Relaxed structures from a DFT study of one K atom on free-standing monolayer 1H-MoS2 with Re in place of one Mo

They can include metastable forms and reference structures, such as a clean host or a free molecule. Learned potentials proposed many of the starting structures, and made any amorphous part.

A slab (KMo26ReS54), relaxed in r2SCAN+rVV10:
82
Lattice="14.2758 8.2421 0 -14.2758 8.2421 0 0 0 17" pbc="T T F"
S -3.159 1.843 5.737
S 3.154 1.843 5.737
S -0.002 1.928 5.68
S -7.937 4.582 5.741
S -4.763 4.584 5.736
S -1.593 4.61 5.737
S 1.589 4.611 5.737
S 4.759 4.584 5.736
S 7.932 4.582 5.741
S -9.552 7.333 5.737
S -6.368 7.328 5.737
S -3.19 7.335 5.736
S -0.002 7.341 5.737
S 3.185 7.335 5.736
S 6.363 7.328 5.737
S 9.547 7.333 5.737
S -7.948 10.076 5.738
S -4.779 10.07 5.735
S -1.607 10.063 5.74
S 1.602 10.063 5.74
S 4.774 10.07 5.735
S 7.943 10.076 5.738
S -3.191 12.804 5.72
S -0.002 12.773 5.735
S 3.186 12.804 5.72
S -1.503 15.565 5.803
S 1.498 15.565 5.803
Re -0.002 0.24 7.29
Mo -4.748 2.755 7.293
Mo -1.565 2.785 7.294
Mo 1.561 2.784 7.294
Mo 4.744 2.755 7.293
Mo -6.352 5.498 7.292
Mo -3.183 5.51 7.292
Mo -0.002 5.519 7.293
Mo 3.179 5.51 7.292
Mo 6.348 5.498 7.292
Mo -7.954 8.244 7.293
Mo -4.781 8.244 7.293
Mo -1.6 8.241 7.293
Mo 1.596 8.241 7.293
Mo 4.776 8.244 7.293
Mo 7.95 8.244 7.293
Mo -11.127 8.255 7.291
Mo 11.122 8.254 7.291
Mo -6.356 10.989 7.293
Mo -3.202 10.988 7.296
Mo -0.002 10.953 7.293
Mo 3.197 10.988 7.295
Mo 6.352 10.989 7.293
Mo -1.6 13.629 7.293
Mo 1.596 13.629 7.293
Mo -4.748 13.738 7.295
Mo 4.744 13.738 7.294
S -3.161 1.844 8.847
S 3.157 1.844 8.847
S -7.934 4.582 8.845
S -4.764 4.585 8.848
S -1.594 4.612 8.849
S 1.59 4.612 8.849
S 4.759 4.585 8.848
S 7.93 4.582 8.845
S -9.549 7.335 8.847
S -6.367 7.327 8.848
S -3.191 7.334 8.849
S -0.002 7.341 8.848
S 3.186 7.334 8.849
S 6.363 7.327 8.848
S 9.544 7.335 8.847
S -7.947 10.076 8.846
S -1.607 10.059 8.846
S 1.603 10.059 8.846
S 7.943 10.076 8.846
S -0.002 12.76 8.848
S -1.513 15.573 8.776
S 1.508 15.572 8.776
S -0.002 1.929 8.908
S -4.781 10.069 8.852
S 4.776 10.069 8.852
S -3.195 12.804 8.871
S 3.19 12.804 8.87
K -0.003 14.645 11.32

A slab (KMo26ReS54), relaxed in r2SCAN+rVV10:
82
Lattice="14.2758 8.2421 0 -14.2758 8.2421 0 0 0 17" pbc="T T F"
S -3.184 1.841 5.703
S -0.001 1.834 5.722
S 3.182 1.842 5.702
S -7.931 4.579 5.71
S -4.762 4.583 5.707
S -1.59 4.581 5.706
S 1.588 4.581 5.707
S 4.76 4.583 5.707
S 7.929 4.579 5.71
S -12.703 7.337 5.739
S -9.513 7.328 5.707
S -6.345 7.326 5.706
S -3.175 7.325 5.706
S -0.001 7.324 5.708
S 3.172 7.325 5.706
S 6.343 7.326 5.706
S 9.51 7.328 5.707
S 12.702 7.337 5.74
S -7.926 10.073 5.708
S -4.761 10.072 5.707
S -1.594 10.065 5.708
S 1.591 10.065 5.708
S 4.759 10.072 5.707
S 7.924 10.073 5.708
S -3.181 12.815 5.707
S -0.001 12.806 5.709
S 3.178 12.815 5.707
Re 0.001 0.038 7.257
Mo -4.766 2.751 7.261
Mo -1.603 2.756 7.261
Mo 1.601 2.756 7.261
Mo 4.764 2.751 7.261
Mo -9.517 5.495 7.263
Mo -6.346 5.497 7.261
Mo -3.173 5.498 7.26
Mo -0.001 5.493 7.26
Mo 3.17 5.498 7.26
Mo 6.343 5.497 7.261
Mo 9.515 5.495 7.263
Mo -7.927 8.24 7.261
Mo -4.76 8.241 7.261
Mo -1.59 8.237 7.261
Mo 1.588 8.237 7.261
Mo 4.758 8.241 7.261
Mo 7.925 8.24 7.262
Mo -11.077 8.264 7.26
Mo 11.074 8.264 7.26
Mo -6.345 10.988 7.262
Mo -3.181 10.986 7.263
Mo -0.001 10.968 7.26
Mo 3.179 10.986 7.262
Mo 6.342 10.988 7.261
Mo -1.597 13.703 7.259
Mo 1.595 13.704 7.259
S -3.186 1.844 8.817
S -0.001 1.835 8.798
S 3.184 1.844 8.817
S -7.929 4.578 8.813
S -4.761 4.584 8.813
S -1.59 4.582 8.814
S 1.588 4.582 8.814
S 4.759 4.584 8.813
S 7.926 4.578 8.813
S -12.696 7.343 8.773
S -9.511 7.329 8.815
S -6.344 7.325 8.815
S -3.175 7.324 8.815
S -0.001 7.323 8.812
S 3.172 7.324 8.815
S 6.342 7.325 8.815
S 9.509 7.329 8.815
S 12.695 7.344 8.773
S -7.926 10.073 8.814
S -4.763 10.07 8.816
S -1.594 10.061 8.812
S 1.592 10.061 8.812
S 4.76 10.07 8.816
S 7.924 10.073 8.814
S -3.182 12.815 8.818
S -0.001 12.793 8.805
S 3.18 12.815 8.818
K -0.003 14.633 11.298

A slab (KMo26ReS54), relaxed in r2SCAN+rVV10:
82
Lattice="14.2758 8.2421 0 -14.2758 8.2421 0 0 0 17" pbc="T T F"
S -3.188 1.84 5.712
S -0.011 1.836 5.727
S 3.172 1.839 5.711
S -7.93 4.579 5.716
S -4.763 4.583 5.714
S -1.593 4.583 5.714
S 1.581 4.583 5.713
S 4.754 4.581 5.715
S 7.923 4.578 5.715
S -9.515 7.327 5.713
S -6.348 7.328 5.714
S -3.177 7.327 5.713
S -0.004 7.327 5.717
S 3.167 7.326 5.715
S 6.34 7.324 5.713
S 9.51 7.329 5.715
S 12.683 7.335 5.734
S -7.931 10.071 5.715
S -4.765 10.073 5.714
S -1.594 10.07 5.717
S 1.587 10.065 5.717
S 4.758 10.069 5.714
S 7.923 10.073 5.714
S -3.185 12.82 5.713
S -0.009 12.813 5.721
S 3.177 12.814 5.718
S 1.548 15.584 5.758
Re -0.054 0.042 7.268
Mo 4.76 2.749 7.267
Mo -4.768 2.752 7.268
Mo -1.607 2.757 7.268
Mo 1.59 2.758 7.267
Mo -9.511 5.497 7.269
Mo -6.345 5.497 7.268
Mo -3.176 5.499 7.268
Mo -0.004 5.495 7.268
Mo 3.164 5.497 7.268
Mo 6.339 5.495 7.267
Mo 9.509 5.494 7.268
Mo -7.931 8.241 7.271
Mo -4.763 8.242 7.268
Mo -1.593 8.239 7.268
Mo 1.583 8.238 7.272
Mo 4.757 8.239 7.268
Mo 7.923 8.241 7.268
Mo -11.077 8.26 7.266
Mo 11.084 8.258 7.271
Mo -6.35 10.989 7.268
Mo -3.185 10.991 7.268
Mo -0.002 10.973 7.269
Mo 3.176 10.977 7.27
Mo 6.341 10.988 7.268
Mo -1.607 13.726 7.269
Mo 1.591 13.699 7.271
S -3.189 1.843 8.825
S -0.011 1.84 8.808
S 3.174 1.842 8.822
S -7.925 4.578 8.82
S -4.762 4.584 8.821
S -1.594 4.584 8.821
S 1.582 4.582 8.821
S 4.754 4.581 8.819
S 7.922 4.579 8.82
S -9.516 7.328 8.825
S -6.345 7.327 8.823
S -3.178 7.326 8.822
S -0.007 7.324 8.821
S 3.17 7.323 8.823
S 6.341 7.323 8.822
S 9.507 7.328 8.821
S 12.683 7.336 8.805
S -12.726 7.358 8.773
S -7.931 10.075 8.822
S -4.766 10.073 8.822
S -1.597 10.067 8.819
S 1.587 10.064 8.824
S 4.761 10.066 8.823
S 7.923 10.073 8.821
S -3.189 12.819 8.822
S -0.023 12.805 8.815
S 3.191 12.807 8.82
K 1.58 13.775 11.289

A slab (KMo26ReS54), relaxed in r2SCAN+rVV10:
82
Lattice="14.2758 8.2421 0 -14.2758 8.2421 0 0 0 17" pbc="T T F"
K -1.588 13.856 5.708
S -12.652 7.313 8.135
S 9.473 7.326 8.141
S -0.026 1.801 8.199
S 3.168 1.832 8.159
S -3.209 1.855 8.159
S -4.771 4.593 8.164
S -1.603 4.593 8.155
S 1.566 4.564 8.163
S 4.738 4.578 8.162
S 7.907 4.583 8.164
S -9.506 7.325 8.16
S -6.349 7.333 8.161
S -3.185 7.335 8.159
S -0.012 7.324 8.163
S 3.149 7.318 8.162
S 6.313 7.322 8.158
S 12.702 7.408 8.221
S -7.94 10.076 8.162
S -4.769 10.083 8.161
S -1.598 10.077 8.159
S 1.576 10.07 8.163
S 4.744 10.069 8.162
S 7.904 10.075 8.163
S -3.192 12.834 8.17
S 0.012 12.823 8.169
S 3.179 12.816 8.161
S 6.341 12.821 8.162
Mo 1.581 2.736 9.717
Mo 4.747 2.747 9.716
Mo -1.644 2.782 9.716
Mo -6.353 5.504 9.716
Mo -3.179 5.51 9.716
Mo -0.019 5.491 9.716
Mo 3.151 5.487 9.717
Mo 6.32 5.495 9.715
Mo 9.489 5.513 9.714
Re -14.151 8.196 9.716
Mo -11.096 8.235 9.712
Mo -7.932 8.245 9.716
Mo -1.599 8.247 9.713
Mo 1.571 8.241 9.716
Mo 4.734 8.236 9.716
Mo 7.899 8.232 9.712
Mo -4.766 8.253 9.715
Mo 10.997 8.274 9.717
Mo -6.357 10.994 9.716
Mo -3.181 10.994 9.714
Mo -0.011 10.988 9.714
Mo 3.165 10.989 9.716
Mo 6.327 10.988 9.716
Mo 9.488 11.002 9.716
Mo -1.589 13.749 9.713
Mo 1.608 13.75 9.714
Mo 4.759 13.735 9.715
S -0.029 1.797 11.234
S 12.705 7.389 11.215
S 3.168 1.828 11.271
S -3.207 1.852 11.275
S -4.771 4.593 11.27
S -1.603 4.592 11.278
S 1.565 4.563 11.271
S 4.739 4.578 11.271
S 7.911 4.584 11.268
S -12.651 7.313 11.292
S -9.509 7.326 11.269
S -6.349 7.334 11.272
S -3.182 7.337 11.271
S -0.015 7.327 11.268
S 3.149 7.319 11.272
S 6.316 7.323 11.271
S 9.472 7.325 11.287
S -7.939 10.076 11.271
S -4.765 10.086 11.27
S -1.598 10.08 11.268
S 1.573 10.074 11.269
S 4.744 10.069 11.27
S 7.904 10.071 11.267
S -3.179 12.842 11.259
S -0.001 12.832 11.26
S 3.175 12.818 11.271
S 6.34 12.82 11.27

A slab (KMo26ReS54), relaxed in r2SCAN+rVV10:
82
Lattice="14.2758 8.2421 0 -14.2758 8.2421 0 0 0 17" pbc="T T F"
S -3.181 1.842 5.7
S 0.007 1.823 5.735
S 3.193 1.843 5.7
S -7.924 4.581 5.706
S -4.755 4.587 5.706
S -1.584 4.586 5.702
S 1.597 4.587 5.702
S 4.768 4.587 5.706
S 7.936 4.581 5.706
S -12.692 7.335 5.735
S -9.504 7.33 5.702
S -6.337 7.328 5.702
S -3.166 7.33 5.702
S 0.006 7.33 5.706
S 3.179 7.331 5.702
S 6.349 7.329 5.702
S 9.516 7.33 5.702
S 12.704 7.334 5.735
S -7.919 10.076 5.706
S -4.754 10.075 5.702
S -1.583 10.071 5.706
S 1.595 10.071 5.706
S 4.766 10.076 5.702
S 7.931 10.076 5.706
S -3.169 12.817 5.702
S 0.006 12.807 5.7
S 3.181 12.818 5.702
Re 0.004 0.002 7.259
Mo -4.761 2.755 7.261
Mo -1.611 2.766 7.257
Mo 1.624 2.767 7.257
Mo 4.773 2.755 7.261
Mo -9.512 5.498 7.257
Mo -6.339 5.5 7.258
Mo -3.166 5.504 7.258
Mo 0.006 5.497 7.257
Mo 3.178 5.504 7.258
Mo 6.352 5.5 7.258
Mo 9.523 5.498 7.257
Mo -7.919 8.241 7.258
Mo -4.752 8.245 7.257
Mo -1.582 8.243 7.258
Mo 1.594 8.243 7.258
Mo 4.764 8.245 7.257
Mo 7.931 8.241 7.258
Mo -11.066 8.264 7.257
Mo 11.08 8.263 7.257
Mo -6.336 10.992 7.258
Mo -3.172 10.989 7.258
Mo 0.006 10.983 7.261
Mo 3.184 10.989 7.258
Mo 6.348 10.992 7.258
Mo -1.579 13.705 7.257
Mo 1.591 13.705 7.257
S -3.181 1.842 8.816
S 0.007 1.837 8.774
S 3.194 1.843 8.817
S -7.925 4.581 8.809
S -4.756 4.59 8.811
S -1.585 4.589 8.811
S 1.597 4.59 8.811
S 4.768 4.59 8.811
S 7.937 4.581 8.809
S -12.681 7.329 8.774
S -9.502 7.329 8.811
S -6.336 7.329 8.812
S -3.167 7.331 8.812
S 0.006 7.329 8.809
S 3.179 7.331 8.812
S 6.348 7.329 8.812
S 9.514 7.329 8.811
S 12.692 7.327 8.775
S -7.916 10.075 8.81
S -4.754 10.074 8.812
S -1.586 10.069 8.81
S 1.598 10.069 8.811
S 4.766 10.075 8.812
S 7.928 10.075 8.81
S -3.171 12.816 8.811
S 0.006 12.807 8.816
S 3.183 12.816 8.811
K 0.007 0.004 11.3

A slab (KMo26ReS54), relaxed in r2SCAN+rVV10:
82
Lattice="14.2758 8.2421 0 -14.2758 8.2421 0 0 0 17" pbc="T T F"
S 3.216 1.857 5.735
S -7.932 4.583 5.741
S -4.75 4.568 5.738
S -1.572 4.551 5.737
S 1.596 4.606 5.72
S 4.762 4.603 5.74
S 7.921 4.574 5.737
S -9.49 7.322 5.72
S -6.329 7.315 5.735
S -3.16 7.31 5.737
S 0.003 7.325 5.74
S 3.17 7.347 5.735
S 6.333 7.338 5.736
S 9.491 7.317 5.737
S 12.61 7.281 5.68
S -7.909 10.066 5.74
S -4.755 10.059 5.736
S -1.586 10.072 5.736
S 1.581 10.088 5.738
S 4.75 10.094 5.737
S 7.928 10.076 5.736
S 11.105 10.057 5.738
S -3.194 12.804 5.737
S -0.015 12.832 5.738
S 3.154 12.849 5.737
S 0.049 1.762 5.803
S -12.726 7.405 5.803
Mo -1.583 2.725 7.291
Mo 1.675 2.817 7.293
Mo 4.793 2.768 7.293
Mo -9.521 5.508 7.295
Mo -6.336 5.49 7.293
Mo -3.16 5.478 7.293
Mo 0.009 5.487 7.294
Mo 3.164 5.522 7.295
Mo 6.343 5.508 7.293
Mo 9.5 5.485 7.293
Re 14.072 8.125 7.29
Mo -7.912 8.222 7.295
Mo -4.747 8.227 7.293
Mo -1.583 8.239 7.292
Mo 7.917 8.245 7.292
Mo 11.086 8.206 7.294
Mo -11 8.286 7.293
Mo 1.586 8.254 7.293
Mo 4.75 8.261 7.293
Mo -6.335 10.982 7.293
Mo -3.178 10.978 7.292
Mo -0.009 10.999 7.293
Mo 3.163 11.009 7.293
Mo 6.343 10.995 7.292
Mo 9.52 10.978 7.293
Mo -1.627 13.741 7.295
Mo 1.568 13.752 7.292
S 0.038 1.767 8.777
S 3.228 1.864 8.847
S -7.93 4.581 8.845
S -4.75 4.568 8.846
S -1.575 4.552 8.847
S 4.765 4.605 8.846
S 7.922 4.574 8.848
S -3.16 7.311 8.848
S 0.001 7.327 8.845
S 6.334 7.339 8.849
S 9.489 7.317 8.849
S -12.727 7.392 8.777
S -7.906 10.068 8.846
S -4.754 10.059 8.849
S -1.587 10.071 8.848
S 1.581 10.087 8.847
S 4.751 10.093 8.848
S 7.928 10.076 8.848
S 11.103 10.058 8.847
S -3.195 12.803 8.849
S -0.014 12.829 8.847
S 3.154 12.845 8.847
S 1.594 4.609 8.871
S -9.488 7.319 8.871
S -6.327 7.314 8.852
S 3.17 7.349 8.852
S 12.609 7.281 8.909
K -12.674 9.165 11.32
